Relaxed structures: amorphous W50B40N10

A learned potential made each cell by melting and quenching, and DFT then relaxed it at 0 K.

A cell of the glass, with its volume free (40 B, 10 N and 50 W atoms), relaxed in r2SCAN:
100
Lattice="10.4562 0 0 0 10.4562 0 0 0 10.4562" pbc="T T T"
N 7.084 1.855 0.111
W 2.773 2.835 0.46
W 5.456 3.109 0.552
N 1.431 1.093 0.652
B 10.27 6.723 0.826
B 7.196 4.533 1.135
W 7.079 8.565 1.111
W 5.603 6.13 1.439
B 3.353 6.583 1.45
B 4.37 0.938 1.467
W 4.287 8.693 1.502
N 8.882 9.503 1.579
B 0.691 8.148 1.745
B 1.421 3.97 1.766
W 0.185 2.098 2.04
B 7.7 10.433 1.978
W 7.74 2.172 2.103
W 9.335 4.696 2.059
W 1.923 10.164 2.072
B 5.894 0.125 2.191
B 4.292 2.421 2.379
W 1.261 6.029 2.379
B 2.409 7.91 2.358
W 3.683 4.563 2.633
W 9.114 7.539 2.646
N 5.899 7.761 2.573
W 9.48 0.018 3.317
W 6.517 4.351 3.27
W 2.296 2.468 3.525
B 0.542 3.998 3.458
B 6.181 1.096 3.584
B 3.086 8.88 3.703
W 4.093 0.391 3.762
B 8.301 5.596 3.802
W 6.868 9.164 3.809
W 0.806 8.413 3.999
B 7.835 1.007 4.203
B 1.906 4.741 4.241
B 6.902 2.472 4.338
W 9.026 3.232 4.314
B 0.245 1.538 4.369
B 4.883 5.273 4.518
W 2.887 6.772 4.561
W 4.757 2.85 4.801
W 10.325 5.81 4.834
W 6.707 6.638 5.001
W 8.93 8.556 5.341
B 0.276 10.14 5.289
B 2.623 1.261 5.435
W 4.719 8.678 5.428
B 8.266 5.033 5.499
W 6.316 0.661 5.802
W 1.051 3.043 5.856
B 4.64 6.444 5.89
W 3.279 4.583 6.015
B 1.36 7.317 6.018
B 4.151 0.733 6.143
W 9.039 1.267 6.086
W 2.377 9.474 6.078
W 6.963 3.491 6.368
N 0.384 4.85 6.615
N 9.97 9.976 6.553
N 4.923 3.482 6.814
B 5.626 7.434 7.089
B 4.937 2.06 7.337
W 7.821 6.368 7.335
W 9.363 3.738 7.397
N 8.912 8.07 7.37
N 6.906 10.164 7.411
B 0.269 1.86 7.512
N 2.415 3.409 7.453
W 3.113 7.174 7.568
W 2.64 1.361 7.733
B 10.02 9.033 7.75
W 5.303 5.283 7.807
W 0.161 6.488 7.765
W 4.896 9.733 7.906
W 6.98 1.526 8.443
B 9.21 1.674 8.376
B 2.538 9.323 8.438
B 1.038 8.493 8.451
B 7.323 4.488 8.631
B 1.942 5.732 8.814
W 7.695 9.017 8.789
B 2.118 3.717 8.876
B 9.044 5.203 8.902
B 4.606 1.588 9.003
B 9.235 0.238 9.307
W 5.677 7.413 9.438
W 0.468 1.975 9.626
B 3.859 8.604 9.599
B 6.047 5.089 9.905
W 3.099 0.164 10.131
W 8.564 3.271 10.125
W 3.64 5.255 10.066
W 0.496 4.798 10.157
W 5.833 0.191 10.425
W 1.946 7.657 10.359
W 9.795 8.823 10.414
W 8.185 6.301 10.454

A cell of the glass, with its volume free (40 B, 10 N and 50 W atoms), relaxed in r2SCAN:
100
Lattice="10.4379 0 0 0 10.4379 0 0 0 10.4379" pbc="T T T"
B 7.743 7.761 0.13
W 6.228 9.729 0.148
W 1.087 4.484 0.233
B 1.923 2.263 0.346
B 1.391 9.343 0.328
W 5.742 6.738 0.431
B 0.311 6.527 0.459
B 8.325 9.24 0.784
W 5.054 3.677 0.934
B 3.117 4.852 1.031
W 8.693 5.768 1.032
B 5.874 1.284 1.209
W 10.369 2.008 1.389
W 7.721 2.897 1.501
B 4.562 10.334 1.648
B 4.967 8.612 1.723
B 3.693 7.301 1.812
W 1.446 7.816 1.783
W 2.298 0.425 1.897
B 4.307 5.576 1.999
B 0.429 5.842 2.007
W 10.153 9.799 1.962
W 7.664 0.324 2.449
W 2.485 3.26 2.435
W 7.076 8.141 2.448
W 6.479 5.184 2.558
W 4.618 1.776 2.99
B 8.212 6.409 3.113
B 9.106 1.996 3.225
W 10.103 4.141 3.189
B 9.857 6.441 3.238
B 4.492 4.186 3.283
B 2.903 7.707 3.382
N 8.949 9.268 3.425
N 7.345 3.586 3.495
B 7.313 2.113 3.669
N 6.44 9.65 3.755
W 4.402 9.457 4.025
B 2.794 0.985 4.081
W 0.613 1.678 4.053
W 4.58 6.483 4.118
B 6.866 6.657 4.159
W 1.519 9.35 4.17
B 1.555 3.907 4.284
W 1.286 6.307 4.392
W 5.857 3.463 4.961
W 6.467 0.771 5.135
W 8.821 5.929 5.139
B 2.951 7.802 5.115
N 0.122 0.08 5.163
W 8.655 3.071 5.196
N 2.97 10.395 5.243
W 3.405 4.379 5.413
W 6.635 8.416 5.469
W 9.507 8.822 5.478
B 2.002 2.652 5.68
N 7.368 4.554 5.823
W 4.015 1.58 5.931
B 4.503 7.85 5.994
B 1.299 7.958 5.954
N 7.944 9.996 6.085
W 0.586 4.298 6.26
W 6.016 5.997 6.372
W 0.363 1.394 6.698
B 8.039 7.199 6.765
W 2.718 6.448 6.973
W 2.93 9.299 6.953
B 5.938 2.034 7.1
B 4.766 3.318 7.097
W 8.1 1.263 7.305
W 10.312 6.87 7.251
B 9.447 3.186 7.456
N 1.099 10.055 7.613
W 7.119 3.9 7.739
B 4.39 4.808 7.776
B 9.495 4.861 7.909
B 10.422 9.127 7.866
W 2.695 3.26 8.024
W 7.978 8.998 7.956
W 5.033 0.135 8.155
W 5.169 7.868 8.18
B 1.228 5.27 8.343
N 3.175 1.259 8.372
B 9.928 1.895 8.624
N 3.134 7.681 8.702
B 5.65 5.608 8.79
W 7.862 6.303 8.806
B 7.093 0.243 8.894
W 1.395 0.522 9.411
B 10.22 5.874 9.358
W 3.444 5.772 9.475
W 6.506 2.18 9.611
B 0.609 2.608 9.674
W 9.007 3.628 9.71
W 9.89 8.245 9.946
W 8.83 0.698 10.118
B 6.834 4.527 10.102
W 3.942 1.369 10.328
B 3.141 3.501 10.362
W 3.515 8.795 10.414

A cell of the glass, with its volume free (40 B, 10 N and 50 W atoms), relaxed in r2SCAN:
100
Lattice="10.4197 0 0 0 10.4197 0 0 0 10.4197" pbc="T T T"
W 6.971 4.779 0.196
B 2.226 4.994 0.165
B 8.323 6.71 0.226
N 2.672 8.658 0.423
W 7.819 0.965 0.459
B 6.068 2.631 0.478
B 3.59 6.015 0.468
W 1.476 7.06 0.579
B 2.389 3.39 0.733
B 3.642 9.696 0.703
B 2.99 0.959 0.875
W 9.336 3.129 0.945
B 6.888 7.161 0.943
W 6 9.277 1.008
B 9.826 6.726 1.101
W 9.088 8.847 1.404
B 0.078 5.275 1.641
W 1.335 9.846 1.568
B 5.926 1.272 1.734
B 9.67 0.698 1.825
W 4.063 2.714 1.982
W 1.269 1.999 2.078
W 5.307 5.484 2.069
W 3.78 7.777 2.095
W 2.436 5.158 2.377
B 6.103 7.563 2.367
W 8.261 5.924 2.51
W 6.927 3.157 2.553
W 4.1 0.099 2.743
W 7.497 0.144 3.047
W 0.247 7.349 3.234
B 5.721 8.95 3.379
B 5.557 1.625 3.534
W 9.088 2.173 3.576
W 0.192 4.316 3.607
B 8.771 8.773 3.627
B 2.957 1.804 3.724
B 3.979 6.099 3.71
B 2.431 3.412 3.783
W 0.05 10.238 3.8
B 6.707 4.88 3.9
B 2.599 7.148 4.099
B 2.379 0.224 4.188
B 8.298 4.248 4.247
W 4.666 3.981 4.299
W 6.005 6.892 4.438
B 8.374 7.307 4.372
B 5.432 0.192 4.581
B 1.378 5.947 4.577
W 1.047 2.069 4.97
W 3.945 8.884 4.95
B 8.572 0.566 5.254
W 7.048 9.215 5.325
W 6.64 1.803 5.509
W 9.657 5.826 5.572
W 9.682 8.689 5.749
W 3.902 6.103 5.874
B 10.058 0.521 6.052
W 9.074 3.146 6.125
N 5.375 3.266 6.096
B 7.755 7.007 6.065
W 1.733 4.38 6.162
W 6.895 4.78 6.198
W 1.571 7.515 6.24
W 1.696 10.367 6.385
B 2.345 2.175 6.794
N 3.108 8.968 6.79
N 3.413 1.244 7.054
N 3.538 4.5 7.146
W 5.055 0.031 7.207
B 4.911 4.026 7.28
W 5.92 7.824 7.284
B 8.169 8.231 7.328
B 10.125 4.603 7.37
B 0.659 5.952 7.485
W 8.215 0.235 7.558
N 6.454 1.376 7.569
N 8.99 2.107 7.909
N 4.258 6.903 7.883
W 0.532 2.67 8.03
W 10.358 8.928 8.306
B 6.068 4.746 8.434
W 8.075 5.974 8.373
W 2.72 5.767 8.523
W 3.033 8.425 8.708
N 1.537 10.101 8.653
B 0.908 7.082 8.797
W 2.6 1.354 8.914
W 7.311 2.744 8.863
B 5.368 9.2 9.141
B 2.135 3.632 9.424
W 7.68 8.613 9.438
N 8.662 4.169 9.637
W 0.148 4.967 9.59
W 5.28 6.826 9.717
B 9.748 7.309 9.814
W 4.371 3.997 9.997
W 10.397 0.638 10.091
W 4.844 0.905 10.149
B 0.881 2.726 10.357

A cell of the glass, with its volume free (40 B, 10 N and 50 W atoms), relaxed in r2SCAN:
100
Lattice="10.4209 0 0 0 10.4209 0 0 0 10.4209" pbc="T T T"
W 8.739 0.014 0.085
W 5.055 4.429 0.086
W 7.044 2.337 0.332
B 0.253 5.814 0.448
W 9.721 3.829 0.512
W 1.996 7.174 0.451
W 7.053 8.094 0.771
W 3.355 2.012 0.899
W 1.504 9.938 0.945
N 5.044 8.782 0.97
W 2.02 4.456 1.108
W 9.847 8.054 1.311
N 5.34 2.795 1.449
W 6.231 0.18 1.524
B 5.801 6.129 1.524
W 0.703 2.004 1.761
N 7.915 3.675 1.761
W 8.037 5.69 1.93
B 8.397 1.048 2.023
N 2.67 8.605 1.979
B 9.978 10.315 1.97
B 4.13 9.007 2.22
N 4.338 0.116 2.369
W 3.742 6.33 2.552
W 0.294 5.87 2.72
W 4.294 3.762 2.833
B 1.752 7.762 2.767
B 2.065 3.175 3.072
B 0.79 0.312 3.213
W 6.727 2.419 3.153
W 8.193 9.497 3.153
B 9.554 1.093 3.312
W 9.312 3.488 3.305
B 2.319 4.871 3.428
W 6.452 7.174 3.423
B 8.789 7.289 3.369
W 2.985 1.128 3.498
N 4.684 8.264 3.526
B 2.143 6.569 4.122
W 5.488 10.306 4.198
B 1.594 9.941 4.432
B 4.926 2.132 4.538
W 0.201 7.937 4.502
W 0.633 2.154 4.782
B 7.776 3.392 4.866
W 8.575 5.547 4.893
B 3.199 9.91 4.935
W 5.804 4.448 4.997
W 3.106 3.363 5.232
W 0.759 4.902 5.249
W 9.807 10.36 5.208
B 7.504 10.186 5.251
B 6.51 6.542 5.433
W 4.154 7.02 5.36
B 9.364 3.369 5.793
N 3.949 5.109 5.765
B 1.899 6.99 5.771
W 8.089 8.135 5.823
W 6.72 1.748 5.931
B 6.265 9.554 6.364
W 4.137 0.639 6.517
B 5.935 7.743 6.534
W 1.868 9.179 6.477
B 9.908 1.767 6.743
B 9.989 8.961 6.923
B 6.342 3.679 6.987
B 9.401 4.767 6.987
W 0.013 6.769 7.034
N 3.699 2.57 7.128
B 0.347 0.136 7.375
W 1.662 2.665 7.382
W 7.247 5.776 7.35
W 8.311 0.099 7.519
W 4.238 4.577 7.746
B 5.02 6.945 7.773
B 5.986 10.401 7.831
W 2.637 7.029 7.947
W 8.349 3.131 8.012
B 8.885 8.048 7.993
B 3.41 9.252 7.974
W 5.573 2.044 8.452
W 6.752 8.337 8.507
B 6.273 4.087 8.645
W 1.017 4.797 8.808
W 2.318 0.575 9.026
W 10.337 1.505 9.036
W 0.406 8.88 9.044
B 6.804 0.416 9.43
W 8.948 6.286 9.527
B 2.764 8.718 9.475
N 4.103 1.356 9.599
B 2.982 3.784 9.591
B 7.388 4.79 9.604
B 3.093 5.504 9.661
B 8.735 8.432 9.73
W 4.762 9.889 9.673
N 8.79 2.321 9.875
B 1.58 2.749 9.943
W 4.619 7.135 10.08
B 6.658 6.082 10.401

A cell of the glass, with its volume free (40 B, 10 N and 50 W atoms), relaxed in r2SCAN:
100
Lattice="10.4425 0 0 0 10.4425 0 0 0 10.4425" pbc="T T T"
N 10.354 5.48 0.055
W 2.914 8.516 0.225
B 0.571 8.932 0.229
W 9.28 10.369 0.156
W 4.965 5.828 0.303
W 6.394 3.347 0.389
W 6.725 0.532 0.462
B 2.192 2.109 0.942
B 8.232 2.245 0.992
W 1.522 4.281 1.03
B 7.695 8.779 0.971
W 0.97 6.911 1.066
W 4.014 0.867 1.169
W 5.44 8.681 1.194
W 9.012 4.477 1.288
W 10.422 2.094 1.464
B 3.106 5.976 1.635
W 7.322 6.495 1.611
W 1.475 10.301 1.914
W 4.017 3.854 1.982
B 6.142 4.631 2.149
B 8.02 10.152 2.231
W 9.585 8.463 2.257
B 3.577 9.43 2.324
B 9.739 0.188 2.582
W 6.902 2.501 2.868
N 0.591 6.99 3.025
B 0.369 3.683 3.075
W 2.321 2.274 3.242
W 4.886 6.225 3.21
B 9.091 3.377 3.299
W 5.279 0.326 3.425
N 7.314 0 3.503
W 1.832 5.353 3.47
B 4.567 8.538 3.453
B 4.718 2.512 3.634
W 2.19 8.178 3.627
W 6.917 8.309 3.556
B 5.546 4.079 3.712
B 0.275 9.742 3.772
W 7.521 5.1 3.943
B 1.825 0.204 4.117
W 10.348 1.622 4.226
B 8.253 2.824 4.699
W 9.846 7.55 4.675
B 3.914 1.651 4.849
N 6.4 6.687 4.773
B 5.392 9.225 4.941
W 3.736 4.168 4.987
W 8.735 10.121 5.04
B 1.584 3.673 5.072
N 8.9 5.886 5.138
W 9.969 4.245 5.345
W 6.173 2.73 5.62
W 4.526 7.415 5.595
N 2.402 7.747 5.714
W 1.2 9.461 5.796
W 2.028 1.595 6.015
W 1.768 5.885 6.186
W 4.241 10.433 6.301
W 7.218 8.305 6.359
N 4.8 3.838 6.553
B 9.542 8.711 6.592
W 8.974 1.918 6.724
N 5.958 1.004 6.772
B 10.063 0.001 6.92
B 1.071 3.589 6.879
B 7.264 0.258 6.975
B 7.172 4.135 7.112
W 9.403 6.349 7.138
N 7.4 5.545 7.3
B 9.779 3.968 7.55
W 3.757 4.982 7.732
W 3.056 8.122 7.654
B 5.223 8.724 7.665
B 2.298 10.244 7.693
N 0.926 6.736 7.876
B 2.951 1.395 8.038
B 1.908 2.738 8.127
W 5.729 6.526 8.076
B 8.713 8.224 8.07
W 6.613 2.317 8.295
W 0.431 8.832 8.44
B 9.858 0.611 8.49
B 8.077 0.722 8.688
W 1.049 4.792 8.805
W 6.956 9.089 9.04
B 5.461 4.349 9.067
W 4.318 10.423 9.064
B 3.693 6.814 9.224
W 7.622 5.019 9.293
W 9.202 2.647 9.409
B 4.877 8.121 9.438
W 1.545 0.59 9.749
W 3.545 2.998 9.685
B 5.238 1.72 9.944
B 1.124 2.758 9.922
B 6.686 7.147 10.062
W 9.053 7.36 10.098
B 2.724 6.021 10.324

A cell of the glass, with its volume free (40 B, 10 N and 50 W atoms), relaxed in r2SCAN:
100
Lattice="10.5068 0 0 0 10.5068 0 0 0 10.5068" pbc="T T T"
B 7.093 0.168 0.115
W 6.47 6.78 0.07
N 5.985 9.765 0.354
B 2.904 1.245 0.539
W 3.523 6.747 0.647
B 9.438 8.797 0.602
W 5.919 3.78 0.765
W 9.15 6.589 0.998
W 5.243 1.196 1.106
B 1.838 10.353 1.07
W 0.585 1.96 1.151
N 4.395 4.984 1.187
W 3.153 3.388 1.352
B 7.465 5.198 1.55
W 4.499 9.161 1.573
W 7.598 9.095 1.689
W 7.992 1.509 1.791
B 0.107 7.966 1.809
W 9.46 3.938 1.89
W 1.215 5.958 1.874
W 10.404 10.181 2.21
B 7.321 6.902 2.326
B 1.218 3.758 2.403
B 7.163 3.778 2.634
B 5.905 7.848 2.605
W 2.796 0.862 2.759
W 5.389 5.581 2.849
W 2.019 8.507 2.9
B 3.09 6.36 3.043
W 5.208 2.673 3.293
W 9.739 7.755 3.677
W 5.746 10.46 3.684
W 8.258 5.47 3.772
W 0.484 2.181 3.937
B 0.569 4.714 3.862
W 2.823 4.035 4.005
B 3.583 9.796 4.021
N 9.785 4.034 4.088
W 8.575 10.313 4.068
W 8.309 2.589 4.181
W 4.358 7.801 4.243
N 4.91 4.502 4.476
W 7.082 7.758 4.586
N 0.886 8.189 4.688
W 1.828 6.418 4.962
B 5.496 1.587 5.187
W 0.663 10.156 5.265
W 3.181 1.318 5.355
B 6.982 9.782 5.429
W 6.55 3.875 5.498
B 9.58 1.386 5.633
B 1.633 3.08 5.607
N 7.616 5.702 5.585
B 0.638 1.776 6.187
B 3.19 3.421 6.218
W 4.177 5.489 6.209
B 5.503 7.419 6.221
B 0.954 8.159 6.249
W 4.954 9.931 6.33
W 7.445 1.235 6.416
B 3.836 7.886 6.369
B 9.187 10.277 6.384
N 2.352 5.883 6.766
B 1.635 0.611 7.031
W 5.088 2.245 7.199
W 7.514 8.746 7.333
W 6.931 5.899 7.426
B 3.321 0.728 7.545
B 7.155 3.395 7.584
B 0.29 4.353 7.572
W 2.425 9.029 7.668
W 1.73 2.745 7.801
B 3.587 4.005 7.768
B 9.141 7.058 7.765
W 9.328 2.708 7.886
W 0.874 6.557 7.92
W 10.111 9.049 7.895
B 8.582 0.289 8.026
B 9.428 5.226 8.004
N 5.822 9.507 8.104
W 4.77 7.725 8.347
B 4.736 5.018 8.591
B 6.032 3.9 8.837
N 6.872 7.551 8.911
B 2.546 7.364 9.185
W 7.091 1.93 9.322
W 4.637 10.479 9.3
W 1.794 0.428 9.356
B 9.549 6.364 9.395
B 0.247 2.101 9.479
W 4.061 2.661 9.478
N 4.749 6.109 9.599
W 8.044 4.561 9.756
W 0.269 4.442 9.865
B 3.296 8.791 9.897
W 9.386 0.247 10.05
B 1.898 2.672 10.057
B 1.674 6.182 10.065
B 9.179 2.608 10.349
W 0.997 8.489 10.406
